Relaxed structures from a DFT study of the fcc Ir(111) / 12.1 F atoms per nm² / fcc Ir(111) junction

They can include metastable forms and reference structures, such as a clean host or a free molecule. Learned potentials proposed many of the starting structures, and made any amorphous part.

The stack (F7Ir90), relaxed in r2SCAN under constraints:
97
Lattice="8.1564 0 0 -4.0782 7.0637 0 0 0 36" pbc="T T F"
Ir 0 1.57 6.5
Ir 2.719 1.57 6.5
Ir 5.438 1.57 6.5
Ir -1.359 3.924 6.5
Ir 1.359 3.924 6.5
Ir 4.078 3.924 6.5
Ir -2.719 6.279 6.5
Ir 0 6.279 6.5
Ir 2.719 6.279 6.5
Ir 1.359 0.785 8.72
Ir 4.078 0.785 8.72
Ir 6.797 0.785 8.72
Ir 0 3.139 8.72
Ir 2.719 3.139 8.72
Ir 5.438 3.139 8.72
Ir -1.359 5.494 8.72
Ir 1.359 5.494 8.72
Ir 4.078 5.494 8.72
Ir 5.439 0.002 10.913
Ir 8.154 0.002 10.912
Ir 1.359 2.347 10.927
Ir 4.076 2.346 10.927
Ir -1.36 2.355 10.909
Ir -2.717 4.706 10.935
Ir -0.005 4.707 10.936
Ir 2.719 4.714 10.913
Ir -1.361 7.059 10.931
Ir -0.008 1.57 13.141
Ir 5.439 1.569 13.141
Ir 1.349 3.931 13.146
Ir 4.084 3.931 13.145
Ir -1.362 3.953 13.14
Ir 2.716 1.546 13.155
Ir -2.703 6.262 13.164
Ir -0.021 6.262 13.164
Ir 2.715 6.284 13.16
Ir 1.258 0.809 15.32
Ir 4.174 0.813 15.322
Ir 6.795 0.809 15.288
Ir 2.716 3.147 15.291
Ir 0 3.152 15.332
Ir 5.436 3.153 15.332
Ir 1.361 5.458 15.271
Ir 4.072 5.458 15.271
F -1.359 6.51 15.996
Ir -1.367 3.927 17.323
F 1.313 5.533 17.33
F 4.11 5.529 17.331
F 6.792 0.696 17.362
F 1.24 0.964 17.376
F 4.188 0.971 17.377
F 2.711 3.183 17.354
Ir -1.363 5.474 19.332
Ir 1.354 0.761 19.421
Ir 4.075 0.761 19.421
Ir 6.793 0.77 19.418
Ir -0.014 3.118 19.375
Ir 2.715 3.123 19.417
Ir 5.446 3.119 19.378
Ir 1.34 5.462 19.406
Ir 4.091 5.461 19.407
Ir 2.714 6.247 21.547
Ir -0.009 1.538 21.572
Ir 2.714 1.542 21.561
Ir 5.439 1.538 21.574
Ir -1.363 3.903 21.62
Ir 1.347 3.897 21.552
Ir 4.083 3.896 21.553
Ir -2.723 6.253 21.563
Ir -0.003 6.253 21.563
Ir 1.361 2.329 23.793
Ir 4.073 2.329 23.793
Ir 6.796 2.332 23.79
Ir -0.002 4.681 23.791
Ir 2.718 4.685 23.803
Ir 5.437 4.681 23.791
Ir -1.36 7.038 23.79
Ir 1.36 7.036 23.803
Ir 4.076 7.036 23.802
Ir 1.359 0.76 25.999
Ir 4.078 0.76 25.999
Ir 6.797 0.76 25.999
Ir 0 3.114 25.999
Ir 2.719 3.114 25.999
Ir 5.438 3.114 25.999
Ir -1.359 5.469 25.999
Ir 1.359 5.469 25.999
Ir 4.078 5.469 25.999
Ir 0 1.545 28.219
Ir 2.719 1.545 28.219
Ir 5.438 1.545 28.219
Ir -1.359 3.899 28.219
Ir 1.359 3.899 28.219
Ir 4.078 3.899 28.219
Ir -2.719 6.254 28.219
Ir 0 6.254 28.219
Ir 2.719 6.254 28.219

The stack (F7Ir94), relaxed in r2SCAN under constraints:
101
Lattice="8.1564 0 0 -4.0782 7.0637 0 0 0 36" pbc="T T F"
Ir 0 1.57 6.5
Ir 2.719 1.57 6.5
Ir 5.438 1.57 6.5
Ir -1.359 3.924 6.5
Ir 1.359 3.924 6.5
Ir 4.078 3.924 6.5
Ir -2.719 6.279 6.5
Ir 0 6.279 6.5
Ir 2.719 6.279 6.5
Ir 1.359 0.785 8.72
Ir 4.078 0.785 8.72
Ir 6.797 0.785 8.72
Ir 0 3.139 8.72
Ir 2.719 3.139 8.72
Ir 5.438 3.139 8.72
Ir -1.359 5.494 8.72
Ir 1.359 5.494 8.72
Ir 4.078 5.494 8.72
Ir 1.363 2.35 10.926
Ir 4.076 2.355 10.924
Ir 6.787 2.356 10.925
Ir -0.003 4.716 10.923
Ir 2.713 4.705 10.934
Ir 5.429 4.709 10.92
Ir -1.371 7.059 10.909
Ir 1.357 7.058 10.926
Ir 4.081 7.054 10.924
Ir 0.015 1.557 13.149
Ir 2.721 1.584 13.147
Ir 5.441 1.567 13.134
Ir -1.364 3.92 13.126
Ir 1.364 3.928 13.107
Ir 0.003 6.271 13.144
Ir 4.074 3.929 13.166
Ir -2.749 6.253 13.174
Ir 2.726 6.271 13.164
Ir 1.398 0.781 15.294
Ir 4.074 0.77 15.27
Ir 6.803 0.823 15.286
Ir 5.473 3.128 15.3
Ir -0.003 3.158 15.29
Ir -1.359 5.498 15.313
Ir 2.701 3.121 15.405
Ir 1.329 5.516 15.385
Ir 4.122 5.507 15.615
F 1.722 0.587 17.316
F 6.776 0.953 17.362
F 5.53 3.022 17.396
Ir 1.179 3.93 17.451
Ir 3.686 3.828 17.829
Ir 2.501 6.049 17.803
Ir -3.137 5.943 18.115
F 3.48 1.852 18.248
F -0.712 4.558 18.198
F 0.626 6.82 18.208
F 0.409 2.23 18.307
Ir 2.057 4.399 20.004
Ir 4.829 4.411 20.222
Ir 3.46 6.789 20.215
Ir 3.445 2.016 20.319
Ir 0.69 2.052 20.324
Ir 6.155 2.064 20.332
Ir -0.663 4.414 20.295
Ir -2.004 6.755 20.31
Ir 0.697 6.789 20.304
Ir 6.182 0.475 22.442
Ir 2.095 2.87 22.427
Ir 0.759 5.187 22.422
Ir 0.732 0.504 22.474
Ir 3.459 0.49 22.471
Ir -0.629 2.856 22.474
Ir 4.8 2.851 22.462
Ir -1.988 5.198 22.478
Ir 3.454 5.199 22.466
Ir -0.616 1.274 24.683
Ir 2.108 1.287 24.687
Ir 4.825 1.278 24.716
Ir -1.979 3.641 24.679
Ir 0.735 3.632 24.673
Ir 3.466 3.636 24.667
Ir -3.335 5.988 24.685
Ir -0.609 5.993 24.688
Ir 2.1 5.993 24.666
Ir 0.74 2.065 26.886
Ir 3.459 2.065 26.886
Ir 6.177 2.065 26.886
Ir -0.62 4.419 26.886
Ir 2.099 4.419 26.886
Ir 4.818 4.419 26.886
Ir -1.979 6.774 26.886
Ir 0.74 6.774 26.886
Ir 3.459 6.774 26.886
Ir 0.74 0.495 29.106
Ir 3.459 0.495 29.106
Ir 6.177 0.495 29.106
Ir -0.62 2.85 29.106
Ir 2.099 2.85 29.106
Ir 4.818 2.85 29.106
Ir -1.979 5.204 29.106
Ir 0.74 5.204 29.106
Ir 3.459 5.204 29.106

The stack (F7Ir90), relaxed in r2SCAN under constraints:
97
Lattice="8.1564 0 0 -4.0782 7.0637 0 0 0 36" pbc="T T F"
Ir 0 1.57 6.5
Ir 2.719 1.57 6.5
Ir 5.438 1.57 6.5
Ir -1.359 3.924 6.5
Ir 1.359 3.924 6.5
Ir 4.078 3.924 6.5
Ir -2.719 6.279 6.5
Ir 0 6.279 6.5
Ir 2.719 6.279 6.5
Ir 1.359 0.785 8.72
Ir 4.078 0.785 8.72
Ir 6.797 0.785 8.72
Ir 0 3.139 8.72
Ir 2.719 3.139 8.72
Ir 5.438 3.139 8.72
Ir -1.359 5.494 8.72
Ir 1.359 5.494 8.72
Ir 4.078 5.494 8.72
Ir 6.795 2.348 10.913
Ir 1.357 2.351 10.923
Ir 4.078 2.35 10.922
Ir -0.007 4.704 10.934
Ir 2.717 4.712 10.915
Ir 5.439 4.704 10.934
Ir -1.361 7.062 10.926
Ir 1.358 7.062 10.915
Ir 4.078 7.062 10.915
Ir -0.008 1.568 13.145
Ir 5.439 1.567 13.145
Ir -1.363 3.955 13.142
Ir 2.715 1.553 13.153
Ir 1.339 3.935 13.153
Ir 4.091 3.934 13.153
Ir -2.692 6.258 13.172
Ir -0.034 6.257 13.172
Ir 2.714 6.285 13.157
Ir 1.338 0.806 15.272
Ir 4.094 0.808 15.273
Ir 6.794 0.796 15.286
Ir 0.013 3.124 15.339
Ir 2.714 3.14 15.298
Ir 5.417 3.125 15.339
Ir 1.361 5.488 15.266
Ir 4.073 5.489 15.265
F -1.362 5.817 16.456
Ir -1.366 4.033 17.248
F 6.791 0.708 17.342
F 1.346 0.82 17.335
F 4.082 0.822 17.336
F 1.333 5.515 17.324
F 4.092 5.514 17.324
F 2.713 3.162 17.352
Ir -0.045 3.154 19.341
Ir 5.47 3.154 19.343
Ir 1.355 0.793 19.404
Ir 4.068 0.794 19.404
Ir 6.79 0.804 19.406
Ir 2.71 3.152 19.409
Ir -1.367 5.479 19.414
Ir 1.337 5.491 19.406
Ir 4.087 5.491 19.406
Ir -0.001 0.011 21.546
Ir 5.425 0.011 21.546
Ir 1.351 2.367 21.548
Ir 4.07 2.366 21.548
Ir 2.711 4.715 21.547
Ir 2.712 0.029 21.562
Ir 6.79 2.359 21.579
Ir -0.001 4.718 21.591
Ir 5.423 4.718 21.591
Ir -0.013 1.579 23.781
Ir 2.709 1.579 23.819
Ir 5.431 1.58 23.781
Ir -1.369 3.933 23.792
Ir 1.349 3.933 23.784
Ir 4.069 3.933 23.784
Ir -2.729 6.286 23.785
Ir -0.01 6.286 23.786
Ir 2.709 6.288 23.784
Ir 1.348 0.792 25.993
Ir 4.067 0.792 25.993
Ir 6.786 0.792 25.993
Ir -0.011 3.147 25.993
Ir 2.708 3.147 25.993
Ir 5.427 3.147 25.993
Ir -1.371 5.501 25.993
Ir 1.348 5.501 25.993
Ir 4.067 5.501 25.993
Ir 2.708 0.007 28.213
Ir 5.427 0.007 28.213
Ir 8.145 0.007 28.213
Ir 1.348 2.362 28.213
Ir 4.067 2.362 28.213
Ir 6.786 2.362 28.213
Ir -0.011 4.716 28.213
Ir 2.708 4.716 28.213
Ir 5.427 4.716 28.213

One of the parted halves (F4Ir46), relaxed in r2SCAN with the first 18 atoms held:
50
Lattice="8.1564 0 0 -4.0782 7.0637 0 0 0 36" pbc="T T F"
Ir 0 1.57 6.5
Ir 2.719 1.57 6.5
Ir 5.438 1.57 6.5
Ir -1.359 3.924 6.5
Ir 1.359 3.924 6.5
Ir 4.078 3.924 6.5
Ir -2.719 6.279 6.5
Ir 0 6.279 6.5
Ir 2.719 6.279 6.5
Ir 1.359 0.785 8.72
Ir 4.078 0.785 8.72
Ir 6.797 0.785 8.72
Ir 0 3.139 8.72
Ir 2.719 3.139 8.72
Ir 5.438 3.139 8.72
Ir -1.359 5.494 8.72
Ir 1.359 5.494 8.72
Ir 4.078 5.494 8.72
Ir 0.004 0.003 10.931
Ir 2.72 0.003 10.901
Ir 5.432 0.001 10.934
Ir 4.071 2.349 10.929
Ir -1.354 2.357 10.929
Ir 1.358 2.353 10.918
Ir -2.717 4.71 10.926
Ir -0.006 4.703 10.927
Ir 2.715 4.7 10.934
Ir -1.366 3.925 13.107
Ir -2.728 6.276 13.13
Ir 2.717 6.278 13.132
Ir -0.017 1.559 13.151
Ir 2.73 1.572 13.173
Ir 5.426 1.551 13.181
Ir 1.356 3.931 13.151
Ir 4.074 3.932 13.15
Ir 0.008 6.293 13.163
Ir 1.338 0.768 15.283
Ir 6.815 0.836 15.347
Ir -0.022 3.131 15.295
Ir 2.703 3.116 15.328
Ir 5.463 3.154 15.293
Ir -1.377 5.484 15.295
Ir 4.065 0.773 15.35
Ir 1.296 5.423 15.369
Ir 4.14 5.451 15.386
F 4.028 0.764 17.281
F 6.819 0.483 17.441
F 2.694 3.54 17.414
Ir 2.702 5.555 17.387
F 2.715 5.438 19.256

One of the parted halves (F3Ir45), relaxed in r2SCAN with the first 18 atoms held:
48
Lattice="8.1564 0 0 -4.0782 7.0637 0 0 0 36" pbc="T T F"
Ir 1.359 0.785 26.017
Ir 4.078 0.785 26.017
Ir 6.797 0.785 26.017
Ir 0 3.139 26.017
Ir 2.719 3.139 26.017
Ir 5.437 3.139 26.017
Ir -1.36 5.494 26.017
Ir 1.359 5.494 26.017
Ir 4.078 5.494 26.017
Ir 0 1.569 28.236
Ir 2.719 1.569 28.236
Ir 5.437 1.569 28.236
Ir -1.36 3.924 28.236
Ir 1.359 3.924 28.236
Ir 4.078 3.924 28.236
Ir -2.719 6.279 28.236
Ir 0 6.279 28.236
Ir 2.718 6.279 28.236
F 1.381 0.718 17.448
F 5.354 3.112 17.458
F 0.03 3.199 17.472
Ir 6.769 0.734 19.443
Ir 1.366 0.764 19.371
Ir 4.082 0.754 19.441
Ir 5.407 3.137 19.381
Ir 0.004 3.158 19.386
Ir 1.36 5.516 19.437
Ir 4.041 5.496 19.447
Ir 2.72 3.159 19.451
Ir -1.349 5.515 19.452
Ir 0.014 1.581 21.549
Ir 2.698 1.559 21.579
Ir 5.434 1.588 21.588
Ir -1.37 3.899 21.554
Ir 1.337 3.913 21.587
Ir 4.087 3.912 21.587
Ir -2.723 6.293 21.588
Ir -0.007 6.277 21.619
Ir 2.714 6.283 21.617
Ir 1.357 2.356 23.811
Ir 4.083 2.361 23.811
Ir 6.789 2.357 23.805
Ir 0.003 4.712 23.807
Ir 2.716 4.718 23.815
Ir 5.426 4.703 23.811
Ir -1.363 7.062 23.815
Ir 1.355 7.057 23.813
Ir 4.075 7.057 23.808

One of the parted halves (F5Ir46), relaxed in r2SCAN with the first 18 atoms held:
51
Lattice="8.1564 0 0 -4.0782 7.0637 0 0 0 36" pbc="T T F"
Ir 0 1.57 6.5
Ir 2.719 1.57 6.5
Ir 5.438 1.57 6.5
Ir -1.359 3.924 6.5
Ir 1.359 3.924 6.5
Ir 4.078 3.924 6.5
Ir -2.719 6.279 6.5
Ir 0 6.279 6.5
Ir 2.719 6.279 6.5
Ir 1.359 0.785 8.72
Ir 4.078 0.785 8.72
Ir 6.797 0.785 8.72
Ir 0 3.139 8.72
Ir 2.719 3.139 8.72
Ir 5.438 3.139 8.72
Ir -1.359 5.494 8.72
Ir 1.359 5.494 8.72
Ir 4.078 5.494 8.72
Ir -0.003 0.007 10.929
Ir 2.719 0.002 10.904
Ir 5.438 0.006 10.934
Ir -1.353 2.35 10.926
Ir 4.071 2.347 10.927
Ir 1.357 2.352 10.914
Ir -2.717 4.709 10.927
Ir -0.008 4.702 10.929
Ir 2.714 4.699 10.933
Ir -0.017 1.555 13.144
Ir -1.367 3.943 13.135
Ir 1.354 3.935 13.144
Ir 4.073 3.934 13.146
Ir -2.717 6.269 13.149
Ir 2.714 6.278 13.118
Ir 5.426 1.55 13.171
Ir 2.729 1.571 13.167
Ir -0.012 6.286 13.183
Ir 1.323 0.792 15.281
Ir 4.074 0.787 15.34
Ir 6.814 0.835 15.342
Ir 0 3.109 15.287
Ir 2.704 3.12 15.327
Ir 5.441 3.133 15.283
Ir -1.376 5.482 15.348
Ir 1.307 5.419 15.361
Ir 4.121 5.447 15.369
F 4.058 0.826 17.259
F -1.41 5.424 17.278
F 6.819 0.485 17.435
F 2.695 3.544 17.41
Ir 2.702 5.561 17.38
F 2.714 5.435 19.24

One of the parted halves (F2Ir45), relaxed in r2SCAN with the first 18 atoms held:
47
Lattice="8.1564 0 0 -4.0782 7.0637 0 0 0 36" pbc="T T F"
Ir 1.359 0.785 26.017
Ir 4.078 0.785 26.017
Ir 6.797 0.785 26.017
Ir 0 3.139 26.017
Ir 2.719 3.139 26.017
Ir 5.437 3.139 26.017
Ir -1.36 5.494 26.017
Ir 1.359 5.494 26.017
Ir 4.078 5.494 26.017
Ir 0 1.569 28.236
Ir 2.719 1.569 28.236
Ir 5.437 1.569 28.236
Ir -1.36 3.924 28.236
Ir 1.359 3.924 28.236
Ir 4.078 3.924 28.236
Ir -2.719 6.279 28.236
Ir 0 6.279 28.236
Ir 2.718 6.279 28.236
F 1.385 0.72 17.445
F -0.045 3.194 17.446
Ir 1.368 0.763 19.372
Ir 4.098 0.778 19.431
Ir 6.754 0.76 19.437
Ir 5.406 3.133 19.436
Ir -0.015 3.158 19.373
Ir 2.748 3.157 19.438
Ir -1.359 5.495 19.447
Ir 1.364 5.515 19.432
Ir 4.057 5.47 19.436
Ir 0.015 1.579 21.542
Ir 2.697 1.558 21.574
Ir 5.437 1.569 21.61
Ir -1.348 3.913 21.58
Ir 1.338 3.912 21.574
Ir 4.072 3.921 21.61
Ir -2.724 6.294 21.58
Ir -0.003 6.277 21.606
Ir 2.717 6.279 21.611
Ir 1.358 2.354 23.808
Ir 4.082 2.358 23.81
Ir 6.79 2.357 23.805
Ir -0.003 4.708 23.812
Ir 2.723 4.711 23.81
Ir 5.428 4.703 23.811
Ir -1.363 7.062 23.812
Ir 1.357 7.063 23.815
Ir 4.077 7.057 23.805

One of the parted halves (F3Ir46), relaxed in r2SCAN with the first 18 atoms held:
49
Lattice="8.1564 0 0 -4.0782 7.0637 0 0 0 36" pbc="T T F"
Ir 0 1.57 6.5
Ir 2.719 1.57 6.5
Ir 5.438 1.57 6.5
Ir -1.359 3.924 6.5
Ir 1.359 3.924 6.5
Ir 4.078 3.924 6.5
Ir -2.719 6.279 6.5
Ir 0 6.279 6.5
Ir 2.719 6.279 6.5
Ir 1.359 0.785 8.72
Ir 4.078 0.785 8.72
Ir 6.797 0.785 8.72
Ir 0 3.139 8.72
Ir 2.719 3.139 8.72
Ir 5.438 3.139 8.72
Ir -1.359 5.494 8.72
Ir 1.359 5.494 8.72
Ir 4.078 5.494 8.72
Ir 0.004 0.004 10.934
Ir 2.718 0.003 10.896
Ir 5.432 0.003 10.934
Ir 1.365 2.35 10.928
Ir 4.071 2.351 10.929
Ir 6.796 2.355 10.926
Ir -2.717 4.711 10.93
Ir -0.004 4.711 10.929
Ir 2.717 4.702 10.936
Ir -1.361 3.927 13.122
Ir -2.727 6.278 13.134
Ir 0.006 6.277 13.135
Ir 2.718 6.277 13.136
Ir -0.012 1.563 13.16
Ir 2.716 1.583 13.151
Ir 5.445 1.563 13.157
Ir 1.357 3.937 13.16
Ir 4.075 3.937 13.158
Ir 1.361 0.769 15.296
Ir 4.067 0.769 15.297
Ir 6.793 0.833 15.348
Ir -0.021 3.131 15.303
Ir 2.716 3.089 15.339
Ir 5.449 3.131 15.301
Ir -1.364 5.507 15.305
Ir 1.288 5.451 15.391
Ir 4.138 5.451 15.389
F 2.714 3.523 17.439
Ir 2.712 5.535 17.402
F 6.789 0.466 17.462
F 2.714 5.437 19.279

One of the parted halves (F4Ir45), relaxed in r2SCAN with the first 18 atoms held:
49
Lattice="8.1564 0 0 -4.0782 7.0637 0 0 0 36" pbc="T T F"
Ir 1.359 0.785 26.017
Ir 4.078 0.785 26.017
Ir 6.797 0.785 26.017
Ir 0 3.139 26.017
Ir 2.719 3.139 26.017
Ir 5.437 3.139 26.017
Ir -1.36 5.494 26.017
Ir 1.359 5.494 26.017
Ir 4.078 5.494 26.017
Ir 0 1.569 28.236
Ir 2.719 1.569 28.236
Ir 5.437 1.569 28.236
Ir -1.36 3.924 28.236
Ir 1.359 3.924 28.236
Ir 4.078 3.924 28.236
Ir -2.719 6.279 28.236
Ir 0 6.279 28.236
Ir 2.718 6.279 28.236
F 1.395 0.721 17.459
F -0.012 3.133 17.496
F 5.351 3.102 17.459
F 1.36 5.563 17.458
Ir 1.364 0.765 19.38
Ir -0.009 3.139 19.398
Ir 5.407 3.138 19.379
Ir 1.36 5.512 19.378
Ir 4.069 0.785 19.451
Ir 6.778 0.758 19.455
Ir 2.735 3.138 19.456
Ir -1.383 5.513 19.456
Ir 4.069 5.493 19.457
Ir 0.015 1.58 21.563
Ir 2.696 1.56 21.594
Ir 5.433 1.585 21.595
Ir -1.37 3.9 21.561
Ir 1.333 3.935 21.562
Ir 4.083 3.914 21.595
Ir -2.721 6.292 21.596
Ir 0.009 6.271 21.596
Ir 2.694 6.272 21.593
Ir 2.707 0.001 23.814
Ir 1.355 2.348 23.807
Ir 4.082 2.36 23.813
Ir 6.788 2.357 23.807
Ir 0.004 4.713 23.807
Ir 2.715 4.719 23.815
Ir 5.424 4.703 23.815
Ir -4.072 7.06 23.815
Ir 1.356 7.057 23.813

One of the parted halves (F4Ir46), relaxed in r2SCAN with the first 18 atoms held:
50
Lattice="8.1564 0 0 -4.0782 7.0637 0 0 0 36" pbc="T T F"
Ir 0 1.57 6.5
Ir 2.719 1.57 6.5
Ir 5.438 1.57 6.5
Ir -1.359 3.924 6.5
Ir 1.359 3.924 6.5
Ir 4.078 3.924 6.5
Ir -2.719 6.279 6.5
Ir 0 6.279 6.5
Ir 2.719 6.279 6.5
Ir 1.359 0.785 8.72
Ir 4.078 0.785 8.72
Ir 6.797 0.785 8.72
Ir 0 3.139 8.72
Ir 2.719 3.139 8.72
Ir 5.438 3.139 8.72
Ir -1.359 5.494 8.72
Ir 1.359 5.494 8.72
Ir 4.078 5.494 8.72
Ir 0.005 0.004 10.927
Ir 2.721 0.001 10.905
Ir 4.069 2.349 10.924
Ir -1.357 2.36 10.931
Ir 1.361 2.356 10.905
Ir -2.713 4.709 10.931
Ir -0.003 4.708 10.92
Ir 2.71 4.703 10.93
Ir 1.35 7.06 10.929
Ir -0.013 1.563 13.131
Ir -1.378 3.914 13.14
Ir -2.732 6.273 13.131
Ir 2.715 6.278 13.095
Ir 2.726 1.575 13.178
Ir 5.428 1.569 13.191
Ir 1.371 3.927 13.16
Ir 4.072 3.917 13.191
Ir 0.007 6.289 13.16
Ir 1.339 0.774 15.29
Ir 4.066 0.761 15.349
Ir 6.814 0.863 15.349
Ir 0.015 3.119 15.292
Ir 2.691 3.142 15.349
Ir -1.371 5.519 15.292
Ir 1.282 5.45 15.344
Ir 4.153 5.471 15.349
Ir 5.454 3.15 15.361
Ir 2.716 6.279 17.15
F 4.095 0.679 17.28
F 2.634 3.207 17.28
F 5.526 3.192 17.281
F 2.717 6.281 18.988

One of the parted halves (F3Ir45), relaxed in r2SCAN with the first 18 atoms held:
48
Lattice="8.1564 0 0 -4.0782 7.0637 0 0 0 36" pbc="T T F"
Ir 1.359 0.785 26.017
Ir 4.078 0.785 26.017
Ir 6.797 0.785 26.017
Ir 0 3.139 26.017
Ir 2.719 3.139 26.017
Ir 5.437 3.139 26.017
Ir -1.36 5.494 26.017
Ir 1.359 5.494 26.017
Ir 4.078 5.494 26.017
Ir 0 1.569 28.236
Ir 2.719 1.569 28.236
Ir 5.437 1.569 28.236
Ir -1.36 3.924 28.236
Ir 1.359 3.924 28.236
Ir 4.078 3.924 28.236
Ir -2.719 6.279 28.236
Ir 0 6.279 28.236
Ir 2.718 6.279 28.236
F 0.076 3.081 17.467
F 5.342 3.082 17.465
F -1.369 5.589 17.465
Ir 6.793 0.738 19.443
Ir 1.36 0.785 19.447
Ir 4.068 0.784 19.445
Ir 0.025 3.118 19.383
Ir 2.714 3.131 19.445
Ir 5.403 3.119 19.382
Ir -1.366 5.526 19.383
Ir 1.389 5.512 19.444
Ir 4.035 5.514 19.443
Ir -1.365 3.922 21.52
Ir -0.004 1.587 21.589
Ir 2.717 1.569 21.609
Ir 5.435 1.587 21.587
Ir 1.337 3.912 21.587
Ir 4.092 3.914 21.587
Ir -2.706 6.267 21.589
Ir -0.022 6.266 21.587
Ir 2.714 6.276 21.612
Ir 6.795 2.347 23.803
Ir 1.356 2.354 23.814
Ir 4.076 2.354 23.814
Ir 0.005 4.712 23.803
Ir 2.717 4.718 23.815
Ir 5.43 4.711 23.803
Ir -1.362 7.062 23.814
Ir 1.366 7.059 23.815
Ir 4.066 7.057 23.815

One of the parted halves (F4Ir45), relaxed in r2SCAN with the first 18 atoms held:
49
Lattice="8.1564 0 0 -4.0782 7.0637 0 0 0 36" pbc="T T F"
Ir 0 1.57 6.5
Ir 2.719 1.57 6.5
Ir 5.438 1.57 6.5
Ir -1.359 3.924 6.5
Ir 1.359 3.924 6.5
Ir 4.078 3.924 6.5
Ir -2.719 6.279 6.5
Ir 0 6.279 6.5
Ir 2.719 6.279 6.5
Ir 1.359 0.785 8.72
Ir 4.078 0.785 8.72
Ir 6.797 0.785 8.72
Ir 0 3.139 8.72
Ir 2.719 3.139 8.72
Ir 5.438 3.139 8.72
Ir -1.359 5.494 8.72
Ir 1.359 5.494 8.72
Ir 4.078 5.494 8.72
Ir 5.442 0.003 10.922
Ir 1.358 2.354 10.927
Ir 4.083 2.36 10.926
Ir 6.789 2.35 10.924
Ir -2.717 4.71 10.913
Ir -0.009 4.711 10.928
Ir 2.726 4.712 10.926
Ir -1.363 7.056 10.928
Ir 4.07 7.059 10.924
Ir 5.433 1.57 13.112
Ir 4.061 3.915 13.145
Ir -0.019 6.268 13.142
Ir 2.717 6.275 13.112
Ir 0.013 1.578 13.173
Ir 2.7 1.578 13.182
Ir -1.343 3.935 13.173
Ir 1.357 3.905 13.182
Ir -2.702 6.288 13.173
Ir 1.348 0.769 15.338
Ir 4.13 0.787 15.292
Ir 6.759 0.763 15.293
Ir -0.02 3.138 15.337
Ir 5.425 3.11 15.28
Ir -1.357 5.496 15.335
Ir 1.387 5.539 15.292
Ir 4.046 5.498 15.28
Ir 2.749 3.157 15.356
F 1.31 0.744 17.239
F -0.061 3.117 17.239
F -1.351 5.499 17.245
F 2.789 3.179 17.27

One of the parted halves (F3Ir46), relaxed in r2SCAN with the first 18 atoms held:
49
Lattice="8.1564 0 0 -4.0782 7.0637 0 0 0 36" pbc="T T F"
Ir 1.359 0.785 26.017
Ir 4.078 0.785 26.017
Ir 6.797 0.785 26.017
Ir 0 3.139 26.017
Ir 2.719 3.139 26.017
Ir 5.437 3.139 26.017
Ir -1.36 5.494 26.017
Ir 1.359 5.494 26.017
Ir 4.078 5.494 26.017
Ir 0 1.569 28.236
Ir 2.719 1.569 28.236
Ir 5.437 1.569 28.236
Ir -1.36 3.924 28.236
Ir 1.359 3.924 28.236
Ir 4.078 3.924 28.236
Ir -2.719 6.279 28.236
Ir 0 6.279 28.236
Ir 2.718 6.279 28.236
F 2.694 6.289 15.742
F 1.299 0.712 17.44
F 2.743 3.224 17.44
Ir 2.721 6.273 17.586
Ir 1.361 0.775 19.382
Ir 4.089 0.776 19.444
Ir 6.78 0.879 19.372
Ir 2.725 3.137 19.382
Ir 5.441 3.13 19.433
Ir -0.03 3.153 19.43
Ir 4.149 5.448 19.392
Ir -1.353 5.489 19.432
Ir 1.266 5.457 19.372
Ir 0.004 1.555 21.563
Ir 2.704 1.573 21.553
Ir 5.443 1.565 21.6
Ir -1.361 3.921 21.628
Ir 1.373 3.927 21.564
Ir 4.061 3.923 21.571
Ir -2.73 6.29 21.571
Ir 0.006 6.273 21.599
Ir 2.717 6.279 21.624
Ir 0.006 0.004 23.804
Ir 2.716 0 23.828
Ir 5.429 0.003 23.807
Ir 1.366 2.351 23.814
Ir 4.077 2.355 23.827
Ir 6.792 2.358 23.809
Ir -2.713 4.706 23.807
Ir -0.007 4.709 23.808
Ir 2.717 4.701 23.805

One of the parted halves (F3Ir45), relaxed in r2SCAN with the first 18 atoms held:
48
Lattice="8.1564 0 0 -4.0782 7.0637 0 0 0 36" pbc="T T F"
Ir 0 1.57 6.5
Ir 2.719 1.57 6.5
Ir 5.438 1.57 6.5
Ir -1.359 3.924 6.5
Ir 1.359 3.924 6.5
Ir 4.078 3.924 6.5
Ir -2.719 6.279 6.5
Ir 0 6.279 6.5
Ir 2.719 6.279 6.5
Ir 1.359 0.785 8.72
Ir 4.078 0.785 8.72
Ir 6.797 0.785 8.72
Ir 0 3.139 8.72
Ir 2.719 3.139 8.72
Ir 5.438 3.139 8.72
Ir -1.359 5.494 8.72
Ir 1.359 5.494 8.72
Ir 4.078 5.494 8.72
Ir 5.444 0.003 10.925
Ir 1.36 2.355 10.925
Ir 4.079 2.357 10.922
Ir 6.798 2.35 10.93
Ir -2.716 4.721 10.926
Ir -0.005 4.713 10.93
Ir 2.727 4.714 10.929
Ir -1.361 7.058 10.924
Ir 4.069 7.06 10.921
Ir 0.001 1.589 13.148
Ir 5.44 1.575 13.12
Ir -2.701 6.274 13.15
Ir -0.018 6.269 13.148
Ir 2.717 6.276 13.119
Ir 2.722 1.589 13.154
Ir -1.338 3.939 13.181
Ir 1.359 3.905 13.188
Ir 4.065 3.917 13.153
Ir 1.346 0.766 15.284
Ir 4.11 0.789 15.294
Ir 6.783 0.766 15.301
Ir -0.009 3.12 15.349
Ir 5.427 3.112 15.286
Ir 1.388 5.538 15.293
Ir 4.06 5.519 15.291
Ir 2.742 3.14 15.367
Ir -1.369 5.517 15.353
F -0.043 3.063 17.263
F 2.779 3.122 17.29
F -1.386 5.557 17.277
